Relaxed surfaces of Cs2ZnTe2 (Pccm)

Miller indices refer to the conventional cell with roughly a = 7.7 Å, b = 22.8 Å, c = 7.1 Å. A slab's termination, or an adsorbate's site, needn't be the most stable one. Unless it was free, the lattice is the bulk crystal's, which may come from another functional.

A (010) slab (12 Cs, 12 Te and 6 Zn atoms), relaxed in r2SCAN+rVV10:
30
Lattice="7.1296 0 0 0 7.7321 0 0 0 36.0707" pbc="T T F"
Cs 0 1.449 8.261
Cs 3.565 6.284 8.261
Te 3.565 2.458 8.964
Te 0 5.274 8.964
Zn 1.782 3.866 10.442
Zn 5.347 3.866 10.442
Te 0 2.477 11.926
Te 3.565 5.255 11.926
Cs 3.565 1.368 12.65
Cs 0 6.364 12.65
Cs 0 2.5 15.837
Cs 3.565 5.232 15.837
Te 3.565 1.384 16.552
Te 0 6.348 16.552
Zn 1.782 0 18.035
Zn 5.347 0 18.035
Te 0 1.384 19.519
Te 3.565 6.348 19.519
Cs 3.565 2.5 20.234
Cs 0 5.232 20.234
Cs 0 1.368 23.421
Cs 3.565 6.364 23.421
Te 3.565 2.477 24.145
Te 0 5.255 24.145
Zn 1.782 3.866 25.629
Zn 5.347 3.866 25.629
Te 0 2.458 27.107
Te 3.565 5.274 27.107
Cs 3.565 1.449 27.81
Cs 0 6.284 27.81

A (110) slab (24 Cs, 24 Te and 12 Zn atoms), relaxed in r2SCAN+rVV10:
60
Lattice="7.1296 0 0 0 24.0381 0 0 0 32.3294" pbc="T T F"
Cs 0 19.332 8.3
Te 3.565 18.99 9.444
Cs 3.565 3.766 9.548
Cs 3.565 15.137 9.977
Te 0 16.276 10.386
Te 0 3.45 10.679
Cs 0 12.434 10.922
Cs 0 23.667 10.869
Zn 1.808 18.112 11.268
Zn 5.322 18.112 11.268
Te 3.565 0.679 11.624
Te 3.565 11.816 11.949
Cs 3.565 8.043 12.105
Te 0 19.957 12.074
Zn 1.763 2.502 12.489
Zn 5.367 2.502 12.489
Cs 3.565 21.041 12.849
Te 0 9.107 12.876
Te 3.565 17.218 13.137
Te 3.565 4.357 13.323
Zn 1.776 10.898 13.774
Zn 5.353 10.898 13.774
Cs 0 5.42 14.091
Cs 0 16.719 14.191
Te 0 1.544 14.293
Te 0 12.762 14.685
Cs 3.565 13.787 15.221
Cs 0 21.869 15.492
Cs 3.565 1.238 15.559
Te 3.565 9.938 15.552
Cs 3.565 6.224 16.77
Cs 0 9.63 16.838
Te 3.565 21.561 16.777
Cs 3.565 17.712 17.109
Te 0 18.738 17.644
Te 0 5.918 18.036
Cs 0 14.78 18.139
Cs 0 2.042 18.238
Zn 1.776 20.601 18.555
Zn 5.353 20.601 18.555
Te 3.565 3.104 19.006
Te 3.565 14.281 19.192
Cs 3.565 10.459 19.48
Te 0 22.392 19.453
Zn 1.763 4.959 19.841
Zn 5.367 4.959 19.841
Cs 3.565 23.457 20.224
Te 0 11.543 20.255
Te 3.565 19.684 20.38
Te 3.565 6.783 20.705
Zn 1.808 13.388 21.061
Zn 5.322 13.388 21.061
Cs 0 19.066 21.408
Cs 0 7.832 21.46
Te 0 4.012 21.65
Te 0 15.223 21.943
Cs 3.565 16.363 22.352
Cs 3.565 3.695 22.781
Te 3.565 12.51 22.886
Cs 0 12.167 24.03

A (032) slab (48 Cs, 48 Te and 24 Zn atoms), relaxed in r2SCAN+rVV10:
120
Lattice="7.7321 0 0 0 50.2957 0 0 0 28.0533" pbc="T T F"
Cs 5.47 8.966 8.221
Cs 2.262 34.114 8.221
Cs 2.236 0.455 8.267
Te 1.724 8.178 8.273
Cs 1.428 17.21 8.323
Te 1.601 25.015 8.327
Cs 5.496 25.603 8.267
Te 6.009 33.326 8.273
Cs 6.304 42.358 8.323
Te 6.131 50.163 8.327
Te 5.273 16.598 8.361
Te 2.459 41.746 8.361
Zn 2.922 6.341 9.479
Zn 4.81 31.489 9.479
Cs 6.077 3.51 9.606
Zn 4.273 14.704 9.633
Zn 0.589 23.109 9.576
Cs 1.655 28.658 9.606
Zn 3.459 39.852 9.633
Zn 7.143 48.257 9.576
Cs 1.353 11.746 9.746
Cs 5.285 20.187 9.719
Cs 6.379 36.894 9.746
Cs 2.447 45.334 9.719
Te 2.183 3.935 10.092
Te 5.549 29.083 10.092
Te 1.419 20.716 10.159
Te 6.313 45.864 10.159
Te 5.14 12.337 10.268
Te 2.592 37.485 10.268
Te 4.856 6.745 11.296
Te 2.877 31.893 11.296
Te 2.368 15.066 11.45
Te 6.438 23.463 11.417
Te 5.364 40.214 11.45
Te 1.294 48.611 11.417
Cs 0.99 7.478 11.953
Cs 6.427 15.741 12.023
Cs 2.769 24.182 11.95
Cs 6.742 32.626 11.953
Cs 1.305 40.889 12.023
Cs 4.963 49.33 11.95
Zn 3.529 4.595 12.321
Zn 4.203 29.743 12.321
Zn 0.046 21.329 12.403
Zn 7.686 46.477 12.403
Zn 3.655 12.934 12.474
Zn 4.077 38.082 12.474
Cs 1.111 1.847 13.009
Cs 6.621 26.995 13.009
Cs 2.483 18.602 13.073
Cs 5.249 43.75 13.073
Cs 5.819 10.114 13.155
Cs 1.913 35.262 13.155
Te 5.023 2.596 13.32
Te 2.71 27.743 13.32
Te 6.31 19.301 13.398
Te 1.422 44.449 13.398
Te 2.108 10.931 13.454
Te 5.624 36.079 13.454
Te 2.108 5.121 14.599
Te 5.624 30.269 14.599
Te 5.023 13.457 14.733
Te 1.422 21.899 14.656
Te 2.71 38.604 14.733
Te 6.31 47.047 14.656
Cs 5.819 5.938 14.898
Cs 1.913 31.086 14.898
Cs 1.111 14.205 15.044
Cs 5.249 22.598 14.98
Cs 6.621 39.353 15.044
Cs 2.483 47.746 14.98
Zn 3.655 3.118 15.579
Zn 4.077 28.266 15.579
Zn 3.529 11.457 15.732
Zn 7.686 19.871 15.651
Zn 4.203 36.605 15.732
Zn 0.046 45.019 15.651
Cs 6.427 0.311 16.03
Cs 1.305 25.459 16.03
Cs 0.99 8.574 16.1
Cs 4.963 17.018 16.103
Cs 6.742 33.722 16.1
Cs 2.769 42.166 16.103
Te 2.368 0.986 16.603
Te 1.294 17.737 16.637
Te 5.364 26.134 16.603
Te 6.438 42.885 16.637
Te 4.856 9.307 16.758
Te 2.877 34.455 16.758
Te 5.14 3.715 17.786
Te 2.592 28.863 17.786
Te 6.313 20.484 17.894
Te 1.419 45.632 17.894
Te 2.183 12.117 17.961
Te 5.549 37.265 17.961
Cs 1.353 4.306 18.307
Cs 2.447 21.013 18.334
Cs 6.379 29.454 18.307
Cs 5.285 46.161 18.334
Zn 4.273 1.348 18.42
Cs 6.077 12.542 18.447
Zn 3.459 26.496 18.42
Cs 1.655 37.69 18.447
Zn 7.143 18.091 18.477
Zn 0.589 43.239 18.477
Zn 2.922 9.711 18.574
Zn 4.81 34.859 18.574
Te 6.131 16.185 19.726
Cs 6.304 23.99 19.731
Te 2.459 24.602 19.693
Te 1.601 41.333 19.726
Cs 1.428 49.138 19.731
Te 5.273 49.75 19.693
Cs 5.47 7.086 19.832
Te 1.724 7.874 19.781
Cs 2.236 15.597 19.786
Cs 2.262 32.234 19.832
Te 6.009 33.022 19.781
Cs 5.496 40.745 19.786

A (120) slab (24 Cs, 24 Te and 12 Zn atoms), relaxed in r2SCAN+rVV10:
60
Lattice="7.1296 0 0 0 27.5171 0 0 0 31.26" pbc="T T F"
Cs 0 17.83 8.248
Cs 3.565 9.144 9.23
Te 3.565 17.588 9.396
Cs 0 0.638 10.325
Te 0 9.143 10.406
Cs 3.565 13.943 10.506
Te 0 15.155 10.951
Zn 1.781 17.12 11.375
Zn 5.349 17.12 11.375
Te 3.565 0.65 11.527
Cs 0 5.512 11.618
Te 0 19.151 11.765
Te 3.565 6.728 12.054
Cs 3.565 20.22 12.144
Zn 1.762 8.715 12.403
Zn 5.367 8.715 12.403
Te 3.565 10.727 12.707
Cs 3.565 24.63 13.032
Cs 0 11.957 13.163
Te 0 25.787 13.176
Te 3.565 16.628 13.357
Zn 1.794 0.286 13.515
Zn 5.336 0.286 13.515
Te 0 2.278 13.809
Cs 3.565 3.539 14.24
Te 0 8.271 14.4
Cs 0 22.036 14.507
Cs 0 16.696 14.665
Te 3.565 27.444 15.544
Cs 3.565 13.405 15.561
Cs 3.565 8.322 15.699
Te 3.565 21.8 15.716
Cs 0 5.031 16.595
Cs 0 27.208 16.753
Te 0 13.456 16.86
Cs 3.565 18.187 17.02
Te 0 19.449 17.451
Zn 1.794 21.441 17.745
Zn 5.336 21.441 17.745
Te 3.565 5.098 17.903
Cs 0 9.77 18.097
Te 0 23.457 18.083
Cs 3.565 24.613 18.228
Te 3.565 11 18.553
Zn 1.762 13.012 18.857
Zn 5.367 13.012 18.857
Cs 3.565 1.507 19.116
Te 3.565 14.998 19.206
Te 0 2.576 19.495
Cs 0 16.215 19.642
Te 3.565 21.076 19.733
Zn 1.781 4.606 19.885
Zn 5.349 4.606 19.885
Te 0 6.571 20.309
Cs 3.565 7.783 20.754
Te 0 12.584 20.854
Cs 0 21.088 20.935
Te 3.565 4.138 21.864
Cs 3.565 12.583 22.03
Cs 0 3.897 23.011

A (101) slab (24 Cs, 24 Te and 12 Zn atoms), relaxed in r2SCAN+rVV10 with the first 30 atoms held:
60
Lattice="10.5174 0 0 0 22.7606 0 0 0 25.0386" pbc="T T F"
Cs 9.528 2.197 10.822
Te 9.539 6.103 10.832
Cs 4.257 17.373 10.811
Te 4.284 21.276 10.836
Te 9.587 13.725 10.876
Cs 4.415 9.845 10.956
Zn 2.06 0 11.209
Zn 7.318 7.573 11.209
Zn 7.318 15.188 11.209
Cs 10.222 9.845 11.461
Te 5.05 13.725 11.541
Cs 5.109 2.197 11.596
Te 5.097 6.103 11.586
Cs 10.38 17.373 11.607
Te 10.353 21.276 11.582
Cs 1.841 5.388 13.431
Cs 7.112 20.564 13.443
Te 1.868 1.485 13.456
Te 7.171 9.036 13.497
Te 7.123 16.657 13.453
Cs 1.999 12.915 13.577
Zn 10.161 0 13.83
Zn 4.902 7.573 13.83
Zn 4.902 15.188 13.83
Cs 7.805 12.915 14.082
Te 7.936 1.485 14.203
Cs 7.963 5.388 14.228
Te 2.633 9.036 14.162
Te 2.681 16.657 14.206
Cs 2.692 20.564 14.217
Te 6.741 1.331 8.192
Cs 6.841 5.171 8.229
Te 1.429 16.607 8.171
Cs 1.571 20.462 8.205
Te 1.484 9.035 8.252
Cs 7.045 12.718 8.355
Cs 2.115 13.007 8.697
Zn 4.529 0.409 8.903
Te 2.173 1.447 8.944
Cs 2.279 5.454 8.936
Zn 9.805 7.98 8.862
Te 7.388 8.901 8.868
Zn 9.774 15.618 8.91
Te 7.387 16.553 8.907
Cs 7.51 20.528 8.933
Cs 4.711 2.233 16.105
Te 4.834 6.208 16.132
Zn 2.446 7.143 16.128
Cs 9.942 17.307 16.103
Te 10.048 21.313 16.094
Zn 7.691 22.352 16.136
Te 4.832 13.859 16.171
Zn 2.415 14.78 16.177
Cs 10.105 9.753 16.342
Cs 5.176 10.043 16.683
Cs 0.132 2.299 16.833
Te 0.219 13.726 16.787
Cs 5.379 17.59 16.809
Te 5.48 21.429 16.846
Te 0.274 6.154 16.868

A (111) slab (36 Cs, 36 Te and 18 Zn atoms), relaxed in r2SCAN+rVV10 with the first 40 atoms held:
90
Lattice="10.5174 0 0 4.833 23.3563 0 0 0 31.063" pbc="T T F"
Te 12.769 22.073 12.398
Cs 1.841 2.693 12.522
Te 5.05 11.242 12.551
Zn 7.318 12.742 12.555
Cs 4.257 14.961 12.657
Cs 7.963 2.514 13.298
Zn 4.902 4.733 13.4
Te 7.171 6.233 13.404
Cs 10.38 14.782 13.434
Te 4.284 18.758 13.557
Te 2.633 6.084 14.052
Te 10.353 18.591 14.285
Zn 12.577 20.122 14.255
Cs 12.516 9.996 14.353
Cs 9.528 22.349 14.37
Cs 7.805 9.883 14.845
Zn 4.902 12.154 15.109
Te 7.123 13.67 15.072
Cs 5.109 22.175 15.125
Te 4.706 2.798 15.257
Te 13.198 13.501 15.806
Cs 7.112 17.48 15.938
Te 10.782 2.629 15.991
Zn 2.485 4.145 15.954
Cs 10.1 6.416 16.218
Cs 5.389 6.303 16.71
Cs 13.21 17.306 16.693
Zn 10.161 19.534 16.808
Te 12.385 21.064 16.778
Te 4.754 10.215 17.011
Te 7.936 20.897 17.506
Cs 7.525 1.517 17.629
Te 10.734 10.066 17.659
Zn 2.485 11.566 17.663
Cs 9.942 13.785 17.765
Cs 3.13 1.338 18.406
Zn 10.586 3.557 18.508
Te 2.338 5.057 18.512
Cs 5.547 13.606 18.541
Te 9.969 17.582 18.665
Cs 6.935 17.116 7.704
Cs 3.727 5.36 7.856
Te 11.591 7.947 8.462
Cs 8.498 10.383 8.518
Te 9.098 20.017 8.484
Zn 9.649 6.321 8.755
Te 7.127 6.992 8.753
Te 4.602 19.781 9.16
Cs 9.649 0.219 9.329
Zn 6.948 20.793 9.475
Cs 2.44 11.354 9.748
Te 11.87 14.831 9.803
Te 9.636 4.066 10.111
Cs 9.936 23.251 10.051
Zn 9.765 13.632 10.386
Te 7.339 14.482 10.497
Cs 11.913 18.563 10.637
Zn 7.27 5.198 10.745
Te 5.083 3.691 10.935
Cs 4.464 7.731 11.244
Zn 4.437 20.659 11.676
Te 6.678 22.265 11.665
Cs 7.554 18.234 11.75
Cs 10.248 7.468 11.942
Te 9.65 11.409 11.921
Te 8.255 4.89 19.142
Cs 7.656 8.831 19.121
Cs 4.666 21.421 19.313
Te 5.542 17.39 19.398
Zn 7.783 18.996 19.387
Cs 2.924 8.568 19.819
Te 12.822 12.608 20.128
Zn 10.634 11.1 20.318
Cs 10.825 21.092 20.426
Te 10.565 1.817 20.566
Zn 8.14 2.667 20.677
Te 8.269 12.233 20.952
Cs 12.802 16.404 21.012
Te 6.034 1.468 21.26
Cs 4.947 4.945 21.315
Zn 5.272 18.862 21.588
Cs 8.256 16.08 21.734
Te 7.618 19.875 21.903
Te 10.778 9.307 22.31
Zn 8.256 9.978 22.308
Cs 9.407 5.916 22.545
Te 6.314 8.352 22.601
Te 13.64 19.638 22.579
Cs 3.66 10.939 23.207
Cs 5.286 22.539 23.359

A (211) slab (48 Cs, 48 Te and 24 Zn atoms), relaxed in r2SCAN+rVV10 with the first 50 atoms held:
120
Lattice="16.2206 0 0 6.2674 23.013 0 0 0 30.9263" pbc="T T F"
Te 12.453 4.854 12.52
Cs 7.461 16.255 12.476
Cs 16.029 11.722 12.652
Te 7.975 12.507 12.875
Zn 21.473 21.633 12.942
Cs 15.579 19.409 12.962
Te 7.478 20.11 13.084
Zn 10.229 13.892 13.505
Cs 4.43 11.567 13.685
Te 12.484 12.383 13.702
Te 4.841 7.618 13.863
Cs 12.895 8.434 13.88
Zn 7.096 6.109 14.06
Te 16.114 22.904 14.481
Cs 1.746 0.593 14.603
Zn 18.34 21.382 14.623
Te 9.35 7.495 14.69
Cs 17.517 8.28 14.913
Te 4.872 15.148 15.045
Cs 9.864 3.747 15.089
Te 1.738 4.459 15.167
Zn 7.096 13.641 15.185
Cs 12.998 15.851 15.178
Te 20.565 22.796 15.204
Cs 6.178 0.49 15.291
Cs 21.1 19.01 15.635
Cs 14.28 3.648 15.748
Zn 3.962 5.858 15.741
Te 12.98 19.716 15.723
Te 9.319 15.041 15.759
Cs 17.414 15.753 15.837
Te 6.185 4.352 15.882
Cs 9.761 11.22 16.014
Te 17.928 12.005 16.236
Cs 9.312 18.907 16.323
Zn 15.206 21.131 16.303
Te 17.432 19.608 16.446
Zn 3.962 13.39 16.866
Cs 14.383 11.065 17.047
Te 6.216 11.882 17.064
Te 14.794 7.116 17.224
Cs 6.628 7.932 17.241
Zn 17.049 5.607 17.422
Te 9.846 22.402 17.842
Cs 11.699 0.091 17.965
Zn 12.072 20.88 17.984
Te 3.083 6.993 18.052
Cs 11.249 7.778 18.274
Te 14.825 14.646 18.406
Cs 3.596 3.245 18.45
Cs 14.034 9.429 8.316
Te 14.172 5.551 8.396
Cs 2.314 1.615 8.559
Cs 10.593 4.864 9.007
Te 9.176 20.753 8.952
Te 2.505 5.408 9.143
Cs 13.459 16.975 9.119
Zn 16.417 6.332 9.345
Te 14.116 13.132 9.413
Cs 5.606 20.057 9.591
Te 13.725 20.73 9.829
Zn 11.395 21.657 9.884
Cs 2.966 8.871 10.35
Cs 10.664 12.01 10.341
Te 18.7 12.87 10.267
Zn 16.417 13.944 10.283
Te 11.136 8.17 10.54
Zn 13.37 6.624 10.676
Te 16.054 0.373 11.105
Zn 8.348 21.886 11.203
Cs 7.889 1.048 11.327
Te 15.669 7.979 11.365
Cs 7.627 8.876 11.648
Te 11.067 15.624 11.661
Te 4.281 0.363 11.777
Te 8.027 4.985 11.782
Zn 13.3 14.162 11.764
Cs 19.19 16.196 11.836
Cs 12.485 0.952 11.935
Cs 16.079 4.086 11.854
Te 15.562 15.604 12.244
Cs 4.329 4.238 12.258
Zn 10.236 6.372 12.386
Cs 11.072 19.365 12.389
Te 19.269 20.176 12.373
Cs 16.206 0.135 18.537
Zn 17.042 13.127 18.541
Te 14.277 22.336 18.553
Te 11.716 3.896 18.683
Cs 6.728 15.262 18.668
Cs 14.793 18.548 18.991
Cs 8.088 3.303 19.091
Te 19.251 14.514 19.144
Cs 11.199 15.413 19.072
Te 6.776 19.137 19.149
Zn 13.978 5.337 19.163
Te 16.211 3.875 19.265
Cs 3.43 10.624 19.278
Te 11.609 11.521 19.561
Cs 19.389 18.452 19.6
Zn 8.976 20.627 19.723
Te 11.224 19.126 19.821
Zn 13.908 12.876 20.251
Te 16.142 11.33 20.386
Zn 10.861 5.556 20.644
Cs 16.614 7.489 20.585
Cs 8.091 10.629 20.577
Te 8.578 6.629 20.659
Zn 5.93 20.856 21.043
Te 19.82 21.783 21.098
Cs 11.719 22.456 21.335
Te 13.162 6.367 21.513
Zn 10.861 13.168 21.581
Cs 13.819 2.524 21.807
Te 8.552 14.091 21.783
Cs 16.685 14.636 21.919
Te 8.149 21.76 21.974
Cs 8.743 17.884 22.368
Te 13.106 13.948 22.53
Cs 13.244 10.071 22.61

A (210) slab (36 Cs, 36 Te and 18 Zn atoms), relaxed in r2SCAN+rVV10 with the first 56 atoms held:
90
Lattice="7.1296 0 0 0 46.1733 0 0 0 32.2335" pbc="T T F"
Te 0 31.463 12.458
Te 0 23.796 12.638
Cs 0 0.005 12.737
Cs 0 27.614 13.127
Te 0 3.822 13.227
Cs 0 19.943 13.255
Te 0 42.329 13.407
Zn 1.782 33.142 13.57
Zn 5.347 33.142 13.57
Te 3.565 0.894 13.724
Cs 3.565 23.282 13.863
Te 3.565 39.449 13.962
Cs 3.565 15.584 14.214
Cs 3.565 43.226 14.414
Te 3.565 19.428 14.502
Cs 0 12.557 14.728
Te 0 34.826 14.747
Zn 1.782 2.59 14.838
Zn 5.347 2.59 14.838
Te 0 16.527 14.929
Cs 0 38.795 14.948
Te 3.565 31.924 15.174
Cs 3.565 8.127 15.262
Cs 3.565 35.769 15.462
Te 3.565 11.904 15.714
Cs 3.565 28.07 15.813
Te 3.565 4.285 15.952
Zn 1.782 18.211 16.106
Zn 5.347 18.211 16.106
Te 0 9.024 16.269
Te 0 1.357 16.449
Cs 0 31.41 16.421
Cs 0 23.739 16.549
Cs 0 5.175 16.939
Te 0 27.556 17.038
Cs 0 43.677 17.067
Te 0 19.89 17.218
Zn 1.782 10.703 17.381
Zn 5.347 10.703 17.381
Te 3.565 24.628 17.535
Cs 3.565 0.843 17.674
Te 3.565 17.01 17.773
Cs 3.565 39.318 18.025
Cs 3.565 20.787 18.225
Te 3.565 43.162 18.313
Cs 0 36.291 18.539
Te 0 12.387 18.558
Zn 1.782 26.324 18.649
Zn 5.347 26.324 18.649
Te 0 40.261 18.74
Cs 0 16.356 18.76
Te 3.565 9.485 18.985
Cs 3.565 31.861 19.074
Cs 3.565 13.329 19.274
Te 3.565 35.638 19.526
Te 3.565 28.019 19.763
Cs 3.565 26.746 8.315
Cs 0 22.524 9.03
Te 0 26.248 9.385
Cs 0 42.355 9.573
Te 3.565 23.349 9.874
Cs 3.565 37.94 10.503
Te 3.565 41.827 10.642
Zn 1.781 25.031 11.019
Zn 5.348 25.031 11.019
Cs 0 35.083 10.989
Te 0 38.983 11.113
Cs 3.565 30.562 11.495
Te 3.565 34.325 11.903
Cs 3.565 4.276 12.137
Te 3.565 26.732 12.139
Zn 1.803 40.655 12.285
Zn 5.326 40.655 12.285
Zn 1.76 41.955 19.923
Zn 5.369 41.955 19.923
Cs 0 8.997 20.086
Te 0 32.758 20.09
Te 0 25.11 20.281
Cs 0 28.904 20.703
Te 0 43.604 21.088
Zn 1.805 34.432 21.205
Zn 5.324 34.432 21.205
Cs 3.565 24.641 21.364
Te 3.565 40.768 21.584
Cs 3.565 44.461 21.918
Te 0 36.101 22.377
Cs 0 39.984 22.503
Te 3.565 33.256 22.847
Cs 3.565 37.148 22.984
Cs 0 32.73 23.919
